Relaxed structures: amorphous Zr34N25Cu22Hf19

A learned potential made each cell by melting and quenching, and DFT then relaxed it at 0 K.

A cell of the glass, with its volume free (Cu22Hf19N24Zr34), relaxed in r2SCAN:
99
Lattice="11.6032 0 0 0 11.6032 0 0 0 11.6032" pbc="T T T"
Zr 11.385 1.158 0.148
Zr 6.853 0.087 0.182
Hf 6.458 3.439 0.215
Zr 11.399 9.736 0.276
Cu 9.512 7.524 0.537
Zr 5.592 6.699 0.563
N 2.05 1.236 0.797
Zr 11.238 4.14 0.802
Zr 4.609 9.846 1.161
Hf 4.241 1.448 1.321
Cu 9.073 10.734 1.332
Hf 0.337 6.986 1.372
Zr 3.693 4.643 1.459
N 6.419 1.699 1.76
Zr 8.668 2.105 1.766
Zr 8.295 5.278 1.841
N 6.034 4.853 1.942
N 10.95 2.258 2.079
Zr 7.583 8.577 2.144
Zr 1.83 11.159 2.294
Hf 1.533 2.522 2.469
Cu 3.607 7.13 2.476
Cu 1.87 8.645 2.496
Cu 10.381 9.018 2.682
N 4.021 11.47 2.803
N 3.77 2.956 2.972
Hf 10.678 0.338 3.086
Cu 1.059 5.245 3.156
Hf 6.182 3.22 3.346
N 8.441 3.537 3.414
N 8.169 6.628 3.444
Hf 6.146 11.498 3.443
Cu 10.344 6.559 3.464
Cu 5.371 8.776 3.591
Cu 8.513 10.602 3.64
Hf 5.925 6.347 3.651
Hf 10.551 3.33 3.879
Hf 3.797 1.363 4.474
Cu 8.27 1.458 4.535
Zr 3.142 4.369 4.599
Zr 3.328 10.064 4.574
Zr 0.408 9.016 4.776
Zr 8.412 8.235 4.927
N 10.378 1.305 4.974
Zr 8.428 5.134 5.075
Zr 2.956 7.199 5.236
N 4.967 11.342 5.523
Hf 0.785 0.583 5.615
Zr 0.143 5.703 5.639
N 6.891 6.953 5.811
Cu 6.896 3.211 6.028
Hf 9.546 10.97 6.017
Cu 1.421 3.114 6.312
Hf 5.535 5.459 6.405
Zr 5.433 9.302 6.431
N 1.036 7.516 6.487
Zr 6.493 0.759 6.625
N 11.552 10.314 6.65
Cu 4.554 2.833 6.726
Zr 9.771 2.336 6.81
N 8.858 9.014 6.884
Cu 3.105 4.838 7.178
Zr 3.421 0.369 7.427
Hf 10.733 8.327 7.419
N 0.183 1.684 7.479
Cu 10.076 5.309 7.529
Hf 2.115 9.192 7.564
N 8.821 0.526 7.661
Zr 7.698 7.256 7.825
Cu 2.804 2.884 8.429
N 6.069 5.728 8.387
Zr 1.46 6.202 8.409
Zr 7.971 10.281 8.428
Zr 7.707 4.301 8.54
N 6.36 8.754 8.536
Zr 11.513 11.438 8.625
N 2.051 10.977 8.686
Zr 4.675 7.371 8.954
Zr 11.468 3.125 9.111
N 2.578 7.876 9.16
Hf 8.251 1.607 9.515
Zr 5.043 10.234 9.549
N 6.432 3.085 9.62
Hf 4.784 4.521 9.569
Hf 4.971 1.593 9.807
Cu 0.569 8.307 9.806
Cu 9.837 8.846 9.858
Zr 10.288 6.147 9.989
Cu 9.342 11.097 10.654
Hf 2.421 11.491 10.669
Cu 7.749 5.895 10.787
Zr 7.258 8.663 10.798
N 4.909 8.426 10.94
Zr 2.24 2.932 10.96
Cu 9.14 3.692 10.991
Cu 1.507 5.516 11.037
Zr 2.733 7.966 11.306
N 4.62 11.578 11.304
N 4.346 3.146 11.43

A cell of the glass, with its volume free (Cu22Hf19N26Zr34), relaxed in r2SCAN:
101
Lattice="11.6102 0 0 0 11.6102 0 0 0 11.6102" pbc="T T T"
N 7.093 1.136 0.069
Zr 8.944 4.504 0.218
N 10.156 0.164 0.253
Hf 5.829 9.112 0.298
N 2.805 0.725 0.364
Cu 11.266 5.617 0.43
Hf 8.699 7.979 0.384
Zr 2.644 2.904 0.537
Zr 5.033 0.469 0.913
N 6.745 4.288 0.885
Zr 8.126 11.048 1.017
N 0.68 2.234 1.208
Hf 11.258 10.144 1.533
Hf 10.384 1.572 1.809
Zr 4.534 4.664 1.853
Zr 7.248 2.444 1.959
Zr 1.895 7.079 2.084
Cu 5.102 7.293 2.163
N 2.49 4.869 2.339
Zr 1.666 0.644 2.424
Cu 4.142 9.659 2.356
Cu 7.441 8.378 2.548
Zr 0.574 4.081 2.586
Zr 10.177 6.63 2.629
Cu 4.189 2.083 2.739
Zr 7.277 5.48 2.758
N 11.218 0.193 3.243
Cu 9.419 3.701 3.324
Cu 1.915 9.633 3.379
Hf 6.472 10.892 3.544
N 0.426 6.218 3.657
Zr 9.395 10.629 3.943
N 7.289 3.392 3.996
N 8.992 5.64 4.103
Cu 3.709 8.001 4.109
Hf 2.47 5.491 4.498
Cu 5.331 6.189 4.57
Hf 0.102 8.136 4.645
Zr 4.008 11.388 4.641
Zr 11.119 2.006 4.702
Zr 2.374 2.172 4.811
Zr 5.336 2.898 4.807
N 0.954 3.886 4.825
N 6.074 0.824 5.065
Zr 8.574 7.716 5.122
N 7.556 9.768 5.065
Zr 8.081 1.711 5.267
Hf 10.756 5.196 5.362
Zr 0.28 11.031 5.442
Zr 7.61 4.856 5.636
N 10.194 9.218 5.678
N 9.863 0.495 5.873
Zr 5.801 9.124 6.102
Hf 2.52 9.137 6.171
N 0.885 1.5 6.435
Cu 3.843 6.972 6.447
Cu 1.047 6.639 6.526
Cu 4.476 4.726 6.65
N 9.18 6.131 6.717
N 4.045 10.512 6.753
Cu 6.218 6.709 6.908
Hf 8.694 10.488 6.877
Zr 1.479 3.729 7.011
Zr 5.674 0.485 7.141
Hf 2.427 0.38 7.399
Cu 3.901 2.532 7.503
N 10.933 3.752 7.509
Cu 6.286 3.145 7.584
Hf 10.392 7.655 7.569
Hf 10.751 1.628 7.712
N 6.517 10.147 7.999
Zr 8.925 4.436 8.137
Cu 8.041 1.578 8.208
N 9.391 9.285 8.37
Zr 2.267 6.907 8.576
Cu 6.386 5.193 8.766
Hf 1.027 9.752 8.81
Hf 4.156 9.725 8.869
Cu 5.017 7.134 8.991
Zr 7.471 8.383 9.005
Hf 11.522 4.882 9.27
Hf 3.892 4.394 9.415
N 2.412 11.195 9.412
Cu 1.712 2.858 9.575
Hf 3.817 1.097 9.936
Zr 6.714 11.341 9.93
Cu 9.501 6.494 10.027
N 2.441 8.487 10.05
Zr 9.907 10.176 10.226
Zr 6.275 2.961 10.649
Zr 9.079 1.703 10.673
N 4.777 10.647 10.775
N 7.778 9.621 10.876
Zr 0.701 0.648 10.983
Cu 1.814 5.237 11.032
Zr 0.362 7.829 11.005
N 0.4 10.042 11.033
Zr 6.428 6.089 11.243
Hf 3.573 7.125 11.233
Cu 11.461 3.292 11.317
Zr 2.623 10.124 11.591

A cell of the glass, with its volume free (Cu22Hf19N24Zr34), relaxed in r2SCAN:
99
Lattice="11.6239 0 0 0 11.6239 0 0 0 11.6239" pbc="T T T"
Zr 6.936 6.098 0.049
Zr 5.346 3.467 0.051
Zr 8.794 10.781 0.141
Hf 5.666 9.443 0.241
N 1.739 5.992 0.34
Cu 10.535 2.178 0.423
Cu 8.585 4.113 0.651
Hf 5.619 0.658 0.839
N 10.688 9.653 0.871
Zr 2.902 10.795 0.874
Zr 11.369 5.296 1.057
N 4.993 5.309 1.19
Cu 3.194 1.885 1.269
Hf 0.912 8.277 1.336
Cu 7.518 8.314 1.629
Hf 11.581 11.368 1.676
N 10.707 7.154 2.018
Hf 5.089 7.238 2.11
Zr 8.154 1.54 2.223
Zr 2.729 5.376 2.217
Zr 0.993 2.722 2.461
Cu 10.003 3.436 2.461
N 1.632 10.251 2.642
Zr 8.848 6.018 2.763
Hf 9.657 9.044 2.816
Hf 6.093 4.498 3.149
Zr 5.932 10.142 3.197
N 6.907 2.576 3.524
Cu 3.626 2.896 3.562
Hf 2.732 8.586 3.554
Cu 10.6 1.371 3.668
Zr 2.78 0.244 3.827
Hf 0.144 6.772 3.865
N 4.906 8.268 3.959
N 2.241 6.26 4.215
N 9.383 7.583 4.332
Cu 11.153 4.004 4.496
N 7.705 5.215 4.503
Cu 9.022 11.327 4.451
Zr 0.253 10.393 4.568
Zr 6.985 7.481 4.709
Zr 8.535 3.207 4.829
Hf 4.253 6.334 4.92
Zr 5.936 1.494 4.969
Hf 2.019 4.316 5.122
N 1.674 0.201 5.647
Cu 4.504 3.659 5.742
Cu 7.082 10.377 5.746
Zr 9.609 5.903 5.793
Cu 1.889 7.371 5.835
Zr 4.503 9.344 5.845
Hf 9.35 8.961 5.991
Zr 0.13 1.744 6.194
Zr 6.654 5.179 6.546
N 5.289 7.279 6.505
N 11.366 9.454 6.47
N 7.455 2.664 6.583
Zr 3.212 1.292 6.823
N 7.976 7.109 6.776
Zr 1.817 10.007 7.038
Cu 5.391 11.461 7.218
Zr 8.336 0.653 7.28
Cu 10.886 11.065 7.449
Hf 11.572 7.766 7.621
N 10.453 5.666 7.713
Hf 6.575 8.433 7.733
Zr 9.299 3.546 7.804
Zr 0.646 4.685 7.853
Zr 3.413 7.057 7.925
N 11.245 2.745 8.1
Zr 6.103 2.53 8.278
Hf 3.592 4.054 8.297
Cu 1.467 2.293 8.672
Hf 8.905 6.67 8.669
N 1.618 8.456 8.828
Cu 1.547 0.027 9.037
Zr 9.283 9.738 9.028
Cu 5.816 5.44 9.118
N 2.256 5.504 9.192
Hf 10.674 1.172 9.448
N 10.608 7.963 9.576
Zr 3.368 9.581 9.591
Zr 6.407 11.204 9.586
N 8.605 0.121 9.659
Cu 7.818 4.446 9.819
Cu 5.28 7.714 9.935
Zr 3.694 1.33 10.065
Hf 0.868 6.802 10.196
N 5.931 1.633 10.385
N 3.741 3.649 10.395
Cu 10.27 4.4 10.446
Cu 7.521 8.496 10.41
Zr 0.291 9.773 10.432
Hf 8.01 1.964 10.61
N 4.515 10.982 10.925
Zr 1.662 3.741 10.97
Zr 3.734 5.901 10.96
Cu 1.1 1.079 11.307
Zr 9.835 7.732 11.616

A cell of the glass, with its volume free (Cu22Hf19N26Zr34), relaxed in r2SCAN:
101
Lattice="11.6054 0 0 0 11.6054 0 0 0 11.6054" pbc="T T T"
N 7.298 2.564 0.155
Cu 10.671 8.507 0.443
Zr 11.419 2.304 0.57
Zr 6.127 4.533 0.797
Zr 5.215 1.513 0.982
Cu 11.334 6.295 0.993
Hf 2.628 7.028 1.027
Cu 1.453 9.473 1.036
N 9.879 0.651 1.12
Zr 2.238 0.469 1.188
Zr 4.242 9.886 1.192
Zr 8.45 7.093 1.3
Cu 5.479 7.249 1.342
Hf 2.706 3.655 1.613
N 8.091 4.776 1.64
Hf 8.406 2.157 1.999
Zr 8.887 10.363 1.99
N 1.257 1.946 2.368
Cu 6.503 11.245 2.439
Hf 9.949 4.76 2.598
Cu 1.07 5.303 2.693
N 3.886 11.453 2.678
Hf 11.504 0.011 2.855
Cu 4.125 5.649 2.879
Cu 4.922 3.316 3.017
Hf 11.224 8.267 2.994
Cu 4.243 8.13 3.169
N 9.048 8.529 3.215
Zr 6.809 5.22 3.478
Zr 6.823 8.565 3.598
Hf 2.429 10.018 3.58
Cu 2.254 7.042 3.747
Zr 2.981 1.481 3.872
Cu 6.484 1.686 3.895
Zr 0.251 2.785 4.085
N 0.335 10.018 4.243
Cu 9.559 0.699 4.299
Hf 8.928 6.854 4.662
Cu 7.558 11.11 4.782
Zr 4.969 10.928 4.888
Hf 8.74 3.138 5.044
Hf 0.181 5.735 5.092
N 6.742 6.96 5.157
N 10.819 7.671 5.224
Cu 5.36 3.383 5.337
Hf 2.868 4.384 5.275
Hf 9.89 9.689 5.319
N 1.868 2.298 5.634
N 2.295 6.43 5.73
Zr 4.514 7.262 5.689
Zr 1.127 8.46 5.741
Hf 0.929 0.095 5.772
Cu 10.407 1.284 6.485
Zr 6.925 5.199 6.513
N 8.483 1.725 6.562
Hf 6.399 1.515 6.74
Cu 9.671 4.93 6.674
Zr 7.395 8.401 6.825
Zr 0.497 3.442 7.012
N 4.831 11.551 7.051
Zr 3.22 1.519 7.248
Zr 3.24 9.951 7.33
Zr 10.393 7.376 7.506
N 9.332 9.389 7.471
Cu 4.748 4.079 7.656
N 3.992 7.912 7.755
Hf 2.292 6.565 7.886
N 0.973 8.228 7.892
Hf 8.609 11.405 7.907
N 1.716 11.529 7.895
Zr 11.488 10.141 8.064
Hf 8.951 2.925 8.304
Cu 5.464 6.599 8.284
Cu 2.521 3.945 8.46
N 7.34 1.43 8.827
Cu 10.754 5.07 8.802
Zr 11.575 1.339 9.131
Zr 7.881 5.848 9.173
Zr 5.571 11.45 9.164
N 10.11 11.283 9.505
N 7.474 10.495 9.625
Zr 6.203 2.927 9.817
Zr 9.138 9.065 9.824
Hf 4.08 8.305 9.879
Zr 2.556 10.933 10.034
Zr 0.917 8.228 10.113
N 10.087 2.514 10.241
N 2.57 6.794 10.247
Zr 4.121 5.228 10.345
Zr 2.953 2.29 10.395
Cu 10.118 6.615 10.525
Zr 1.075 5.136 10.645
Cu 6.284 7.026 10.743
N 4.794 10.14 10.712
Zr 8.485 0.876 10.755
N 1.102 0.873 10.908
Zr 9.035 4.128 11.279
N 4.525 3.351 11.395
Hf 6.752 9.664 11.42
Zr 11.155 10.927 11.395
N 1.591 3.426 11.52

A cell of the glass, with its volume free (Cu22Hf19N24Zr34), relaxed in r2SCAN:
99
Lattice="11.6044 0 0 0 11.6044 0 0 0 11.6044" pbc="T T T"
N 9.05 9.079 0.12
Zr 10.778 10.508 0.121
Cu 8.007 1.054 0.476
Cu 1.942 2.899 0.71
Cu 3.94 1.078 1.002
Cu 4.215 3.618 1.038
Hf 4.44 8.672 1.194
Zr 3.04 5.887 1.334
N 0.691 6.603 1.406
Hf 10.168 7.626 1.436
Zr 2.122 10.821 1.53
Zr 8.061 10.139 1.791
Zr 11.554 1.521 1.982
Hf 6.146 2.348 2.051
Hf 8.944 3.407 2.142
Zr 6.652 5.814 2.162
Cu 8.91 0.849 2.747
Zr 0.588 4.749 2.878
Cu 9.572 5.735 2.916
Zr 1.4 8.012 2.889
N 3.396 9.485 2.92
Hf 3.013 2.25 3.197
Hf 10.966 10.363 3.159
Zr 5.097 11.17 3.197
N 7.082 3.915 3.272
N 9.157 9.188 3.423
N 2.521 6.071 3.498
N 0.909 2.55 3.715
N 5.156 1.887 3.831
Zr 4.247 7.517 3.914
Cu 1.095 0.602 4.309
Zr 5.032 4.36 4.314
Zr 7.37 8.164 4.346
N 6.08 6.351 4.397
Zr 10.392 2.239 4.638
Hf 10.348 7.804 4.564
Zr 7.282 2.17 4.751
Zr 2.536 10.213 4.792
Cu 10.745 5.058 5.04
Zr 8.02 5.235 4.983
N 3.362 3.368 5.185
Zr 8.542 11.014 5.18
Zr 1.794 6.187 5.504
N 6.483 0.272 5.579
Cu 11.486 10.535 5.747
Zr 4.451 1.423 5.812
Hf 1.406 2.989 5.769
Zr 5.457 10.036 5.925
N 8.873 1.48 6.107
Cu 0.551 8.401 6.465
N 6.835 8.528 6.548
Zr 5.636 6.735 6.579
N 11.156 2.678 6.707
Cu 6.403 3.85 6.836
Hf 9.195 3.409 7.084
Cu 10.186 6.195 7.082
Zr 3.647 4.397 7.236
N 1.485 4.793 7.166
Zr 8.926 8.641 7.254
Cu 1.818 11.385 7.274
Hf 3.131 8.628 7.411
N 8.815 10.759 7.417
Zr 10.556 0.647 7.538
Zr 7.27 0.844 7.62
Cu 7.903 5.773 8.056
N 10.973 7.978 8.125
Cu 2.542 1.962 8.265
Hf 4.417 0.008 8.39
Cu 5.067 2.571 8.508
Hf 0.316 3.484 8.505
Zr 1.077 6.55 8.605
Zr 6.059 9.032 8.686
Hf 0.383 9.706 8.949
Cu 7.599 3.577 9.038
Cu 5.637 5.153 9.013
Cu 9.961 4.939 9.241
N 6.492 11.104 9.173
N 2.179 8.363 9.304
N 8.082 8.486 9.267
Zr 8.577 10.579 9.705
N 10.668 11.545 9.683
Hf 3.97 7.092 10.043
Zr 9.916 7.626 10.017
Hf 9.509 1.912 10.139
Zr 2.978 4.074 10.183
Hf 0.98 0.935 10.3
Zr 3.262 10.039 10.298
Cu 3.741 1.446 10.38
N 2.208 6.03 10.727
N 5.167 8.845 10.737
Hf 6.116 2.858 10.84
N 1.243 10.47 11.018
Zr 7.187 7.954 11.271
Zr 5.843 11.106 11.254
Hf 8.544 5.041 11.364
Hf 0.214 5.363 11.352
Cu 5.549 5.383 11.449
Zr 1.33 8.112 11.417
Cu 11.173 3.02 11.587

A cell of the glass, with its volume free (Cu22Hf19N26Zr34), relaxed in r2SCAN:
101
Lattice="11.5926 0 0 0 11.5926 0 0 0 11.5926" pbc="T T T"
Cu 7.457 1.187 0.077
Zr 4.31 8.673 0.073
Hf 11.437 9.929 0.257
Hf 7.227 7.532 0.395
Zr 7.667 4.39 0.504
Zr 4.543 5.714 0.722
N 8.984 6.431 0.71
Cu 9.539 0.004 0.753
Zr 11.156 2.127 0.755
Zr 5.122 2.557 0.769
Zr 1.861 4.16 0.753
Cu 2.252 10.253 0.787
Hf 1.279 7.192 1.296
Zr 10.541 5.061 1.479
Hf 7.105 10.343 1.613
Cu 4.307 11.4 1.634
N 1.415 2.129 1.898
N 6.384 5.907 1.884
N 3.629 7.356 2.034
Zr 9.82 8.317 1.957
N 3.911 4.126 2.078
N 7.398 8.379 2.443
Zr 8.379 1.902 2.485
N 8.392 4.134 2.574
N 0.857 5.378 2.595
Zr 0.91 0.158 2.788
Hf 3.182 2.394 2.954
Zr 3.19 9.32 2.963
Hf 8.205 6.265 3.057
Cu 9.882 10.859 3.103
Cu 0.465 9.026 3.333
Zr 6.035 4.111 3.384
Hf 5.431 7.229 3.374
N 7.604 11.348 3.383
Zr 2.889 5.459 3.606
Zr 5.693 0.845 3.715
Zr 0.455 3.419 3.742
Cu 10.536 1.384 4.185
N 7.239 2.316 4.337
Hf 11.238 6.341 4.278
Zr 7.474 9.348 4.406
N 2.389 3.477 4.717
Zr 8.975 3.837 4.684
Cu 10.072 8.751 4.735
N 4.796 5.587 4.89
Cu 1.863 7.693 5.051
Cu 4.338 8.909 5.123
Cu 1.95 10.16 5.096
Zr 8.309 0.414 5.376
Zr 2.333 1.184 5.487
N 10.954 4.357 5.593
Cu 8.71 7.015 5.584
Zr 11.137 10.856 5.714
N 4.461 1.347 5.934
Zr 3.99 3.678 6.2
Zr 6.643 5.568 6.219
Hf 5.262 10.963 6.195
Zr 6.459 2.366 6.348
Cu 6.299 8.251 6.468
N 7.249 10.155 6.54
Hf 3.834 6.768 6.604
Zr 1.26 4.788 6.668
Zr 10.562 2.382 6.875
Cu 2.914 9.422 7.066
Zr 9.961 5.501 7.302
Zr 0.335 7.974 7.333
Hf 8.888 9.053 7.362
Cu 1.31 11.243 7.544
Cu 1.404 2.185 7.613
N 5.713 6.808 7.747
Cu 8.277 3.418 7.758
N 3.205 5.096 7.828
Cu 9.843 11.524 8.065
Hf 7.273 0.025 8.232
Zr 3.969 1.013 8.269
N 0.115 6.049 8.419
Cu 4.592 10.154 8.643
Cu 3.573 8.039 8.931
Cu 11.049 9.734 9.134
Hf 6.343 8.27 9.238
Zr 4.946 5.503 9.306
Zr 2.81 3.386 9.396
Hf 6.177 2.782 9.555
Zr 0.255 0.849 9.702
Cu 8.83 4.587 9.698
Zr 2.079 9.849 9.743
Hf 11.419 4.139 9.803
Zr 1.831 6.31 9.773
N 8.282 7.98 9.914
Hf 9.115 1.952 9.971
N 4.356 1.732 10.365
Hf 8.572 10.075 10.429
Hf 10.123 7.155 10.547
N 3.254 4.99 10.713
Hf 5.518 11.405 10.713
N 1.171 2.677 10.781
N 5.529 7.036 10.789
N 5.805 4.179 11.088
N 6.45 9.53 11.3
N 0.363 5.757 11.387
Zr 2.58 1.131 11.578
